Relaxed structures: P63/mmc CuS(0001) on P41212 SiO2(101)

7 cells of CuS(0001) on 2 of SiO2(101), with [1-540] along [1-1-1]; the film is strained by −0.3% and −1.7% in the plane and +0.5% along its normal. The learned potential PET-MAD placed the film on the substrate, for up to three pairs of terminations. DFT then relaxed up to 6 Å on each side of the interface, with the rest of the substrate held and the rest of the film rigid, and the same atoms of each slab alone.

The interface (42 Cu, 80 O, 42 S and 40 Si atoms), relaxed in r2SCAN+rVV10:
204
Lattice="4.9536 8.4577 0 -4.9536 8.4577 0 0 0 50.4" pbc="T T F"
O -1.046 5.023 7.559
O -1.047 13.48 7.559
O -1.033 7.579 8.712
O 3.921 7.579 8.712
Si -0.746 5.911 8.774
Si -0.746 14.369 8.774
O 0.823 5.942 9.314
O 0.823 14.4 9.314
O -0.398 1.629 9.524
O -2.837 9.314 9.525
O 2.117 9.314 9.525
O -0.398 10.087 9.524
Si 1.109 2.041 9.631
Si 1.109 10.499 9.631
Si -1.317 8.712 9.76
Si 3.637 8.712 9.76
O 1.571 3.469 9.977
O 1.571 11.927 9.977
O -1.627 5.465 10.136
O -1.627 13.923 10.136
Si 1.78 5.123 10.268
Si 1.78 13.581 10.268
O -1.165 8.297 11.302
O 3.789 8.297 11.302
O 1.321 5.317 11.794
O 1.321 13.775 11.794
Si -0.966 8.776 12.84
Si 3.987 8.776 12.84
O -1.3 10.358 12.842
O 3.653 10.358 12.842
Si 0.964 4.868 13.282
O -4.385 8.535 13.272
O 0.569 8.535 13.272
Si 0.964 13.326 13.282
O -0.569 4.381 13.376
O -0.569 12.838 13.376
O 1.908 3.646 13.749
O 1.908 12.104 13.749
Si -1.513 3.158 13.842
Si -1.513 11.616 13.842
O -1.908 7.95 13.852
O 3.046 7.95 13.852
O 1.174 6.131 14.262
Si -3.441 7.708 14.286
Si 1.512 7.708 14.286
O 1.174 14.589 14.262
O -1.174 2.687 15.347
O -1.174 11.144 15.347
O -3.651 8.242 15.792
O 1.303 8.242 15.792
Si -0.964 3.22 16.853
O -1.302 4.797 16.878
Si -0.964 11.678 16.853
O -1.303 13.255 16.878
O 0.569 2.978 17.287
Si -3.989 7.77 17.297
Si 0.964 7.77 17.297
O 0.569 11.436 17.287
O -0.569 7.282 17.391
O -0.569 15.74 17.391
O -3.046 6.547 17.764
O 1.908 6.547 17.764
Si -1.513 6.06 17.857
Si 3.441 6.06 17.857
O -1.908 10.851 17.867
O 3.046 10.851 17.867
O -3.779 9.033 18.277
O 1.174 9.033 18.277
Si -3.441 10.61 18.301
Si 1.512 10.61 18.301
O -1.174 5.588 19.362
O -1.174 14.046 19.362
O 1.302 2.685 19.807
O 1.303 11.143 19.807
Si -0.964 6.121 20.868
O -1.302 7.698 20.893
O 3.651 7.698 20.893
Si -0.964 14.579 20.868
Si 0.964 2.213 21.313
O 0.569 5.88 21.302
Si 0.964 10.671 21.313
O 0.569 14.337 21.302
O -0.569 1.726 21.406
O -0.569 10.183 21.406
O -3.046 9.449 21.779
O 1.908 9.449 21.779
O -1.908 5.295 21.883
O 3.046 5.295 21.883
Si -1.513 8.961 21.872
Si 3.441 8.961 21.872
O 1.18 3.475 22.28
Si 1.512 5.051 22.308
O 1.17 11.93 22.279
Si 1.513 13.502 22.323
O -1.146 8.504 23.376
O 3.754 8.613 23.398
O 1.281 5.573 23.806
O 1.289 13.948 23.851
Si -0.762 8.763 24.924
O -4.205 8.386 25.046
Si 4.13 8.777 24.958
Si 1.015 4.833 25.22
O 0.747 8.28 25.203
O -0.904 10.343 25.241
O -0.496 4.309 25.284
Si 1.085 13.326 25.336
O 2.017 3.561 25.367
O -0.468 12.909 25.539
O 3.852 10.232 25.588
O 3.264 7.658 25.747
O 2.007 12.052 25.663
O -1.755 7.939 25.895
Si -1.454 11.694 25.908
Si -1.41 3.28 26.207
Si -3.329 7.701 26.22
O -3.545 6.087 26.347
Si 1.732 7.526 26.262
O 1.335 5.943 26.353
O -3.783 8.259 27.645
O 1.631 8.144 27.732
S -1.66 11.493 28.039
Cu -1.108 3.768 28.489
Cu -3.112 9.885 28.617
Cu -3.619 6.726 28.946
Cu 0.19 7.751 29.024
Cu 3.157 8.843 28.963
Cu 2.809 4.915 29.252
Cu 0.148 11.633 29.413
S -0.214 1.96 29.475
S 0.585 5.502 29.465
S 1.912 13.069 29.49
S -0.91 15.263 29.562
S -1.917 8.127 29.678
S 1.186 9.666 29.859
S -1.358 11.948 31.36
S -0.063 2.11 31.588
S 0.646 5.687 31.564
S 2.071 13.084 31.614
S -0.77 15.453 31.648
S -2.049 8.195 31.733
S 1.3 9.465 31.882
Cu 1.497 3.647 32.218
Cu 2.037 7.343 32.344
Cu -4.244 8.58 32.339
Cu -1.404 6.129 32.374
Cu -0.899 10.021 32.407
Cu 2.833 11.094 32.37
Cu -0.049 13.448 32.42
S 1.374 3.759 34.694
Cu -0.736 4.153 34.694
Cu 2.803 5.361 34.694
S -1.456 6.175 34.694
Cu -3.566 6.569 34.694
S 2.082 7.383 34.694
Cu -0.028 7.778 34.694
S -4.287 8.592 34.694
Cu 3.51 8.986 34.694
S -0.749 9.8 34.694
Cu -2.859 10.194 34.694
S 2.79 11.008 34.694
Cu 0.68 11.402 34.694
S -0.041 13.425 34.694
Cu 1.383 3.755 37.021
Cu -1.448 6.172 37.021
Cu 2.09 7.38 37.021
Cu -4.279 8.588 37.021
Cu -0.74 9.796 37.021
Cu 2.798 11.005 37.021
Cu -0.033 13.421 37.021
S -0.044 2.151 37.734
S 0.664 5.776 37.734
S -2.167 8.193 37.734
S 1.372 9.401 37.734
S -1.459 11.817 37.734
S 2.079 13.026 37.734
S -0.751 15.442 37.734
S -0.044 2.144 39.828
S 0.664 5.769 39.828
S -2.167 8.186 39.828
S 1.371 9.394 39.828
S -1.459 11.81 39.828
S 2.079 13.019 39.828
S -0.752 15.435 39.828
Cu -0.763 4.167 40.587
Cu 2.776 5.375 40.587
Cu -3.593 6.584 40.587
Cu -0.055 7.792 40.587
Cu 3.483 9 40.587
Cu -2.886 10.208 40.587
Cu 0.653 11.417 40.587
Cu 1.339 3.77 42.886
S -0.771 4.164 42.864
S 2.767 5.372 42.864
Cu -1.492 6.187 42.886
S -3.602 6.58 42.864
Cu 2.047 7.395 42.886
S -0.064 7.789 42.864
Cu -4.322 8.603 42.886
S 3.475 8.997 42.864
Cu -0.784 9.811 42.886
S -2.894 10.205 42.864
Cu 2.754 11.02 42.886
S 0.644 11.413 42.864
Cu -0.076 13.436 42.886

The strained slab of P63/mmc CuS(0001) alone (42 Cu and 42 S atoms), relaxed in r2SCAN+rVV10:
84
Lattice="4.9536 8.4577 0 -4.9536 8.4577 0 0 0 28.8" pbc="T T F"
S -1.572 11.647 6.866
Cu -2.802 10.288 8.006
Cu 0.1 11.538 8.324
Cu -0.878 4.09 8.402
Cu -3.696 6.582 8.402
Cu -0.023 7.687 8.392
Cu 3.37 8.944 8.395
Cu -2.029 13.243 8.353
S -0.005 2.044 8.582
S 0.734 5.62 8.594
S -2.196 8.187 8.571
S 1.231 9.509 8.582
S 1.915 12.919 8.642
S -0.931 15.281 8.613
S -1.355 11.976 10.427
S -0.01 2.182 10.715
S 0.684 5.761 10.722
S -2.137 8.252 10.709
S 1.346 9.446 10.714
S -0.76 15.487 10.736
S 2.09 13.063 10.761
Cu 1.546 3.715 11.391
Cu -1.421 6.222 11.415
Cu 2.063 7.422 11.428
Cu -4.252 8.615 11.428
Cu -0.815 9.999 11.396
Cu 2.825 11.021 11.43
Cu -0.038 13.47 11.482
S 1.396 3.753 13.736
Cu -0.714 4.147 13.737
Cu 2.824 5.356 13.737
S -1.434 6.17 13.736
Cu -3.545 6.564 13.737
S 2.104 7.378 13.736
Cu -0.006 7.772 13.737
S -4.265 8.586 13.736
Cu 3.532 8.98 13.737
S -0.727 9.794 13.736
Cu -2.837 10.189 13.737
S 2.811 11.002 13.736
Cu 0.701 11.397 13.737
S -0.019 13.419 13.736
Cu 1.404 3.75 16.064
Cu -1.426 6.166 16.064
Cu 2.112 7.375 16.064
Cu -4.257 8.583 16.064
Cu -0.719 9.791 16.064
Cu 2.82 10.999 16.064
Cu -0.011 13.416 16.064
S -0.022 2.146 16.776
S 0.686 5.771 16.776
S -2.145 8.187 16.776
S 1.393 9.395 16.776
S -1.437 11.812 16.776
S 2.101 13.02 16.776
S -0.73 15.437 16.776
S -0.022 2.139 18.87
S 0.685 5.764 18.87
S -2.145 8.18 18.87
S 1.393 9.388 18.87
S -1.438 11.805 18.87
S 2.101 13.013 18.87
S -0.73 15.43 18.87
Cu -0.741 4.162 19.63
Cu 2.797 5.37 19.63
Cu -3.572 6.578 19.63
Cu -0.033 7.786 19.63
Cu 3.505 8.995 19.63
Cu -2.864 10.203 19.63
Cu 0.674 11.411 19.63
Cu 1.361 3.765 21.928
S -0.75 4.158 21.907
S 2.789 5.367 21.907
Cu -1.47 6.181 21.928
S -3.58 6.575 21.907
Cu 2.068 7.389 21.928
S -0.042 7.783 21.907
Cu -4.301 8.598 21.928
S 3.496 8.991 21.907
Cu -0.762 9.806 21.928
S -2.873 10.2 21.907
Cu 2.776 11.014 21.928
S 0.666 11.408 21.907
Cu -0.055 13.431 21.928

The interface (42 Cu, 80 O, 42 S and 40 Si atoms), relaxed in r2SCAN+rVV10:
204
Lattice="4.9536 8.4577 0 -4.9536 8.4577 0 0 0 50.4" pbc="T T F"
O -1.046 5.023 7.433
O -1.047 13.48 7.433
Si -0.746 5.911 8.649
O -1.033 7.579 8.587
O 3.921 7.579 8.587
Si -0.746 14.369 8.649
O 0.823 5.942 9.189
O 0.823 14.4 9.189
O -0.398 1.629 9.398
O -2.837 9.314 9.399
O 2.117 9.314 9.399
O -0.398 10.087 9.398
Si 1.109 2.041 9.506
Si 1.109 10.499 9.506
Si -1.317 8.712 9.634
Si 3.637 8.712 9.634
O 1.571 3.469 9.851
O 1.571 11.927 9.851
O -1.627 5.465 10.01
O -1.627 13.923 10.01
Si 1.78 5.123 10.143
Si 1.78 13.581 10.143
O -1.165 8.297 11.177
O 3.789 8.297 11.177
O 1.321 5.317 11.668
O 1.321 13.775 11.668
Si -0.966 8.776 12.715
Si 3.987 8.776 12.715
O -1.3 10.358 12.716
O 3.653 10.358 12.716
O -4.385 8.535 13.146
O 0.569 8.535 13.146
O -0.569 4.381 13.25
Si 0.964 4.868 13.157
O -0.569 12.838 13.25
Si 0.964 13.326 13.157
O 1.908 3.646 13.623
O 1.908 12.104 13.623
Si -1.513 3.158 13.716
O -1.908 7.95 13.727
O 3.046 7.95 13.727
Si -1.513 11.616 13.716
O 1.174 6.131 14.136
O 1.174 14.589 14.136
Si -3.441 7.708 14.16
Si 1.512 7.708 14.16
O -1.174 2.687 15.221
O -1.174 11.144 15.221
O -3.651 8.242 15.667
O 1.303 8.242 15.667
Si -0.964 3.22 16.727
Si -0.964 11.678 16.727
O -1.302 4.797 16.752
O -1.303 13.255 16.752
O 0.569 2.978 17.161
Si -3.989 7.77 17.172
Si 0.964 7.77 17.172
O 0.569 11.436 17.161
O -0.569 7.282 17.265
O -0.569 15.74 17.265
O -3.046 6.547 17.638
O 1.908 6.547 17.638
Si -1.513 6.06 17.731
Si 3.441 6.06 17.731
O -1.908 10.851 17.742
O 3.046 10.851 17.742
O -3.779 9.033 18.151
O 1.174 9.033 18.151
Si -3.441 10.61 18.175
Si 1.512 10.61 18.175
O -1.174 5.588 19.236
O -1.174 14.046 19.236
O 1.302 2.685 19.682
O 1.303 11.143 19.682
Si -0.964 6.121 20.742
Si -0.964 14.579 20.742
O -1.302 7.698 20.767
O 3.651 7.698 20.767
Si 0.964 2.213 21.187
O 0.569 5.88 21.176
Si 0.964 10.671 21.187
O 0.569 14.337 21.176
O -0.569 1.726 21.28
O -0.569 10.183 21.28
Si -1.513 8.961 21.746
Si 3.441 8.961 21.746
O -3.046 9.449 21.653
O 1.908 9.449 21.653
O -1.908 5.295 21.757
O 3.046 5.295 21.757
O 1.179 3.47 22.156
Si 1.508 5.046 22.221
O 1.168 11.934 22.16
Si 1.518 13.507 22.177
O 3.789 8.491 23.225
O -1.196 8.601 23.278
O 1.381 14.041 23.678
O 1.263 5.436 23.774
Si 4.215 8.761 24.75
Si -0.827 8.813 24.835
O -4.16 8.306 24.898
O 0.752 8.501 24.967
O -0.927 1.873 25.097
O -0.412 12.852 25.097
Si 1.123 13.357 25.111
Si 1.065 4.961 25.324
O -1.116 10.325 25.361
O 2.068 12.07 25.372
O -0.415 4.381 25.618
O -1.713 7.798 25.721
O 3.251 7.855 25.664
O 2.1 3.782 25.75
Si -1.431 3.158 25.929
Si -1.311 11.814 25.933
Si -3.295 7.647 26.115
Si 1.693 7.823 26.109
O 1.36 14.495 26.217
O 1.298 6.252 26.252
O -3.71 8.344 27.47
O 1.504 8.589 27.492
S 3.248 11.123 28.007
S -0.649 12.015 28.011
Cu 0.637 10.182 28.164
Cu -0.466 0.854 28.693
Cu 0.006 14.109 28.761
Cu -1.224 4.633 28.928
Cu 1.369 7.326 29.011
Cu -2.515 8.227 28.967
Cu -2.663 12.059 29.021
S 3.644 7.333 29.376
S 0.844 5.205 29.461
S -2.849 6.026 29.452
S -0.447 8.621 29.534
S -3.524 10.146 29.587
Cu 3.558 7.493 31.605
Cu 0.657 5.105 31.682
Cu -2.854 6.321 31.663
Cu 0.001 8.7 31.683
Cu -3.574 9.908 31.757
Cu 2.83 11.116 32.126
Cu -0.764 12.344 32.118
S 0.019 3.088 32.445
S 2.752 5.524 32.441
S -4.287 7.893 32.441
S 2.085 9.056 32.414
S 1.385 12.767 32.424
S -0.76 6.684 32.451
S -1.457 10.271 32.454
S -0.04 3.062 34.55
S 2.79 5.479 34.55
S -0.748 6.687 34.55
S -4.286 7.896 34.55
S 2.083 9.104 34.55
S -1.456 10.312 34.55
S 1.375 12.729 34.55
Cu -1.467 4.666 35.263
Cu 1.363 7.082 35.263
Cu -2.175 8.29 35.263
Cu 4.194 9.499 35.263
Cu 0.656 10.707 35.263
Cu -2.883 11.915 35.263
Cu -0.052 14.332 35.263
S -1.46 4.67 37.59
Cu 0.65 5.064 37.591
Cu -2.888 6.272 37.591
S 1.371 7.087 37.59
Cu 3.481 7.48 37.591
S -2.167 8.295 37.59
Cu -0.057 8.689 37.591
S 4.202 9.503 37.59
Cu -3.596 9.897 37.591
S 0.663 10.711 37.59
Cu 2.773 11.105 37.591
S -2.875 11.92 37.59
Cu -0.765 12.313 37.591
S -0.045 14.336 37.59
Cu -1.486 4.671 39.899
Cu 1.345 7.088 39.899
Cu -2.194 8.296 39.899
Cu 4.176 9.504 39.899
Cu 0.637 10.712 39.899
Cu -2.901 11.921 39.899
Cu -0.07 14.337 39.899
S -0.056 3.068 40.605
S 2.774 5.485 40.605
S -0.764 6.693 40.605
S -4.302 7.901 40.605
S 2.067 9.11 40.605
S -1.472 10.318 40.605
S 1.359 12.734 40.605
S -0.061 3.097 42.791
S 2.77 5.513 42.791
S -0.768 6.722 42.791
S -4.307 7.93 42.791
S 2.062 9.138 42.791
S -1.476 10.346 42.791
S 1.355 12.763 42.791
Cu 0.661 5.118 43.017
Cu -2.878 6.326 43.017
Cu 3.491 7.534 43.017
Cu -0.047 8.742 43.017
Cu -3.585 9.951 43.017
Cu 2.784 11.159 43.017
Cu -0.755 12.367 43.017

The strained slab of P63/mmc CuS(0001) alone (42 Cu and 42 S atoms), relaxed in r2SCAN+rVV10:
84
Lattice="4.9536 8.4577 0 -4.9536 8.4577 0 0 0 26.88" pbc="T T F"
S 0.654 5.097 6.642
S -2.884 6.305 6.643
S 3.485 7.513 6.643
S -0.053 8.721 6.643
S -3.591 9.93 6.643
S 2.777 11.138 6.643
S -0.761 12.346 6.642
Cu -1.455 4.705 6.657
Cu 1.376 7.121 6.653
Cu -2.162 8.329 6.652
Cu 4.207 9.538 6.653
Cu 0.668 10.746 6.652
Cu -2.87 11.954 6.659
Cu -0.039 14.371 6.655
Cu 0.645 5.099 8.915
Cu -2.893 6.308 8.916
Cu 3.476 7.516 8.916
Cu -0.063 8.724 8.916
Cu -3.601 9.933 8.915
Cu 2.768 11.141 8.915
Cu -0.77 12.349 8.915
S -0.084 3.079 9.699
S 2.747 5.495 9.699
S -0.791 6.703 9.699
S -4.33 7.912 9.699
S 2.039 9.12 9.699
S -1.499 10.328 9.699
S 1.331 12.745 9.699
S -0.071 3.08 11.789
S 2.76 5.497 11.789
S -0.779 6.705 11.789
S -4.317 7.913 11.789
S 2.052 9.122 11.789
S -1.486 10.33 11.789
S 1.344 12.746 11.789
Cu -1.498 4.684 12.502
Cu 1.333 7.1 12.502
Cu -2.206 8.308 12.502
Cu 4.163 9.517 12.502
Cu 0.625 10.725 12.502
Cu -2.913 11.933 12.502
Cu -0.083 14.35 12.502
S -1.49 4.688 14.83
Cu 0.62 5.082 14.83
Cu -2.919 6.29 14.83
S 1.34 7.105 14.83
Cu 3.45 7.498 14.83
S -2.198 8.313 14.83
Cu -0.088 8.707 14.83
S 4.171 9.521 14.83
Cu -3.626 9.915 14.83
S 0.633 10.729 14.83
Cu 2.743 11.123 14.83
S -2.906 11.938 14.83
Cu -0.796 12.331 14.83
S -0.075 14.354 14.83
Cu 2.022 3.481 17.138
Cu -1.516 4.689 17.138
Cu 1.314 7.105 17.138
Cu -2.224 8.314 17.138
Cu 4.145 9.522 17.138
Cu 0.607 10.73 17.138
Cu -0.101 14.355 17.138
S -0.087 3.086 17.844
S 2.744 5.503 17.844
S -0.794 6.711 17.844
S -4.333 7.919 17.844
S 2.036 9.127 17.844
S -1.502 10.336 17.844
S 1.329 12.752 17.844
S -0.091 3.115 20.03
S 2.74 5.531 20.03
S -0.799 6.74 20.03
S -4.337 7.948 20.03
S 2.032 9.156 20.03
S -1.506 10.364 20.03
S 1.324 12.781 20.03
Cu 0.63 5.136 20.257
Cu -2.908 6.344 20.257
Cu 3.461 7.552 20.257
Cu -0.078 8.76 20.257
Cu -3.616 9.969 20.257
Cu 2.753 11.177 20.257
Cu -0.785 12.385 20.257
